Relaxed structures: F-43m GaN(110) on F-43m SiC(110)

1 cell of GaN(110) on 1 of SiC(110), with [1-10] along [1-10]; the film is strained by −3.2% and −3.2% in the plane and +2.1% along its normal. The learned potential PET-MAD placed the film on the substrate, for up to three pairs of terminations. DFT then relaxed up to 6 Å on each side of the interface, with the rest of the substrate held and the rest of the film rigid, and the same atoms of each slab alone.

The slab of F-43m SiC(110) alone (12 C and 12 Si atoms), relaxed in r2SCAN+rVV10:
24
Lattice="3.0762 0 0 0 4.3503 0 0 0 30.24" pbc="T T F"
C 3.074 1.129 6.682
Si 1.534 1.952 6.92
Si 3.075 0.003 8.151
C 1.536 3.291 8.189
C 3.075 1.085 9.733
Si 1.537 2.173 9.76
Si 3.075 0.003 11.274
C 1.536 3.267 11.278
C 0 1.088 12.813
Si 1.538 2.175 12.813
Si 0 0 14.351
C 1.538 3.263 14.351
C 0 1.088 15.889
Si 1.538 2.175 15.889
Si 0 0 17.427
C 1.538 3.263 17.427
C 3.075 1.09 18.966
Si 1.537 2.179 18.97
C 1.536 3.254 20.509
Si 3.075 4.343 20.493
C 3.075 1.115 22.06
Si 1.537 2.179 22.1
Si 3.073 4.145 23.345
C 1.535 3.296 23.574
